Relaxed structures: F-43m InSb(110) on Pnma MoO3(100)

3 cells of InSb(110) on 6 of MoO3(100), with [1-1-2] along [001]; the film is strained by −2.2% and −2.4% in the plane and +1.9% along its normal. The learned potential PET-MAD placed the film on the substrate, for up to three pairs of terminations. DFT then relaxed up to 6 Å on each side of the interface, with the rest of the substrate held and the rest of the film rigid, and the same atoms of each slab alone.

The strained slab of F-43m InSb(110) alone (30 In and 30 Sb atoms), relaxed in r2SCAN+rVV10:
60
Lattice="0 7.8029 0 -11.0606 0 0 0 0 35.84" pbc="T T F"
Sb -8.712 0.467 7.042
Sb -1.337 3.069 7.041
Sb -5.024 5.669 7.042
In -0.305 0.621 7.881
In -3.99 3.221 7.881
In -7.677 5.822 7.881
In -7.99 1.462 9.605
In -0.617 4.063 9.604
In -4.303 6.664 9.605
Sb -5.186 1.523 9.737
Sb -8.873 4.124 9.738
Sb -1.499 6.725 9.737
In -0.571 0.23 12.039
Sb -8.842 0.272 12.039
In -4.258 2.831 12.039
Sb -1.468 2.873 12.039
In -7.945 5.432 12.039
Sb -5.155 5.474 12.039
In -7.945 1.53 14.391
Sb -5.155 1.572 14.392
In -0.571 4.131 14.391
Sb -8.842 4.173 14.392
In -4.258 6.732 14.391
Sb -1.468 6.774 14.392
In -0.571 0.23 16.743
Sb -8.842 0.272 16.744
In -4.258 2.831 16.743
Sb -1.468 2.873 16.744
In -7.945 5.432 16.743
Sb -5.155 5.474 16.744
In -7.945 1.53 19.096
Sb -5.155 1.572 19.096
In -0.571 4.131 19.096
Sb -8.842 4.173 19.096
In -4.258 6.732 19.096
Sb -1.468 6.774 19.096
In -0.571 0.23 21.448
Sb -8.842 0.272 21.449
In -4.258 2.831 21.448
Sb -1.468 2.873 21.449
In -7.945 5.432 21.448
Sb -5.155 5.474 21.449
In -7.945 1.53 23.801
Sb -5.155 1.572 23.801
In -0.571 4.131 23.801
Sb -8.842 4.173 23.801
In -4.258 6.732 23.801
Sb -1.468 6.774 23.801
Sb -8.864 0.231 26.109
Sb -1.491 2.832 26.109
Sb -5.177 5.433 26.109
In -0.605 0.175 26.222
In -4.292 2.776 26.222
In -7.979 5.377 26.222
In -7.673 1.927 27.956
In -0.299 4.528 27.956
In -3.986 7.129 27.956
Sb -5.025 1.766 28.787
Sb -8.711 4.367 28.787
Sb -1.338 6.968 28.787
